Relaxed structures: I41md TaAs(103) on P63/mmc Ru(0001)

2 cells of TaAs(103) on 9 of Ru(0001), with [010] along [5-4-10]; the film is strained by +4.9% and +1.1% in the plane and −1.6% along its normal. The learned potential PET-MAD placed the film on the substrate, for up to three pairs of terminations. DFT then relaxed up to 6 Å on each side of the interface, with the rest of the substrate held and the rest of the film rigid, and the same atoms of each slab alone.

The interface (20 As, 54 Ru and 20 Ta atoms), relaxed in r2SCAN+rVV10:
94
Lattice="-1.3496 7.0126 0 -8.0975 0 0 0 0 38.4" pbc="T T F"
Ru -8.097 1.557 7.558
Ru -5.398 1.557 7.558
Ru -2.698 1.557 7.558
Ru -6.747 3.895 7.558
Ru -4.048 3.895 7.558
Ru -1.349 3.895 7.558
Ru -8.097 6.232 7.558
Ru -5.398 6.232 7.558
Ru -2.698 6.232 7.558
Ru -6.748 0.779 9.61
Ru -4.049 0.779 9.61
Ru -1.349 0.779 9.61
Ru -8.097 3.117 9.61
Ru -5.398 3.117 9.61
Ru -2.699 3.117 9.61
Ru -6.748 5.455 9.61
Ru -4.049 5.455 9.61
Ru -1.349 5.455 9.61
Ru -8.098 1.557 11.761
Ru -5.399 1.557 11.761
Ru -2.7 1.557 11.761
Ru -6.749 3.895 11.761
Ru -4.049 3.895 11.761
Ru -1.35 3.895 11.761
Ru -8.098 6.232 11.761
Ru -5.399 6.232 11.761
Ru -2.7 6.232 11.761
Ru -6.751 0.765 13.897
Ru -4.066 0.758 13.895
Ru -1.35 0.755 13.907
Ru -8.097 3.098 13.907
Ru -5.403 3.109 13.903
Ru -2.703 3.112 13.901
Ru -6.757 5.435 13.909
Ru -4.057 5.444 13.909
Ru -1.349 5.451 13.902
Ru -8.107 1.534 16.022
Ru -2.707 1.526 15.977
Ru -5.428 1.582 16.008
Ru -6.747 3.897 16.032
Ru -4.079 3.894 16.024
Ru -1.331 3.901 15.993
Ru -8.097 6.242 16.028
Ru -5.416 6.198 16.035
Ru -2.689 6.202 16.037
Ru -4.079 0.779 17.998
Ru -2.623 3.071 17.986
Ru -6.734 0.778 18.116
Ru -1.354 0.796 18.102
Ru -8.153 3.062 18.089
Ru -1.31 5.419 18.136
Ru -5.402 3.068 18.172
Ru -6.739 5.427 18.154
Ru -4.076 5.45 18.163
As -3.677 3.759 20.035
As -2.963 0.309 20.055
As -7.771 6.487 20.227
As -7.029 3.091 20.264
Ta -1.538 2.427 20.464
Ta -2.277 5.911 20.504
Ta -4.942 1.654 20.968
Ta -5.56 5.221 21.006
As -0.731 0.776 22.343
As -1.414 4.272 22.344
As -4.119 0.042 22.906
Ta -7.349 2.913 22.878
As -4.796 3.534 22.893
Ta -8.018 6.418 22.882
Ta -2.592 2.198 23.526
Ta -3.273 5.699 23.529
As -6.578 1.253 24.819
As -7.252 4.76 24.819
As -1.835 0.529 25.407
As -2.51 4.035 25.407
Ta -5.09 3.419 25.459
Ta -5.764 6.926 25.459
Ta -8.425 2.695 26.035
Ta -9.1 6.202 26.035
As -4.354 1.748 27.362
As -5.029 5.255 27.362
As -7.64 1.042 27.877
As -8.315 4.549 27.877
Ta -2.177 0.383 28.048
Ta -2.852 3.889 28.048
Ta -6.124 3.203 28.74
Ta -6.799 6.709 28.74
As -1.922 2.262 30.062
As -2.597 5.768 30.062
Ta -7.916 0.867 30.305
Ta -8.59 4.373 30.305
Ta -3.353 0.146 30.536
Ta -4.028 3.652 30.536
As -5.542 1.526 30.867
As -6.217 5.033 30.867

The strained slab of I41md TaAs(103) alone (20 As and 20 Ta atoms), relaxed in r2SCAN+rVV10:
40
Lattice="-1.3496 7.0126 0 -8.0975 0 0 0 0 25.6" pbc="T T F"
As -2.928 0.287 7.239
As -3.604 3.793 7.239
As -7.093 3.025 7.793
As -7.768 6.53 7.793
Ta -1.616 2.384 8.088
Ta -2.291 5.89 8.089
Ta -4.881 1.683 8.454
Ta -5.556 5.19 8.454
As -0.702 0.753 9.851
As -1.376 4.26 9.851
As -4.078 0.03 10.354
Ta -7.306 2.9 10.414
As -4.752 3.537 10.354
Ta -7.981 6.407 10.414
Ta -2.563 2.187 11.004
Ta -3.238 5.694 11.004
As -6.548 1.24 12.309
As -7.223 4.746 12.309
As -1.805 0.516 12.897
Ta -5.06 3.406 12.949
As -2.48 4.022 12.897
Ta -5.735 6.913 12.949
Ta -8.395 2.682 13.525
Ta -9.07 6.189 13.525
As -4.324 1.735 14.852
As -4.999 5.242 14.852
As -7.61 1.029 15.367
As -8.285 4.535 15.367
Ta -2.147 0.37 15.538
Ta -2.822 3.876 15.538
Ta -6.094 3.19 16.23
Ta -6.769 6.696 16.23
As -1.892 2.249 17.551
As -2.567 5.755 17.551
Ta -7.886 0.854 17.795
Ta -8.56 4.36 17.795
Ta -3.323 0.133 18.026
Ta -3.998 3.639 18.026
As -5.512 1.513 18.357
As -6.187 5.019 18.357
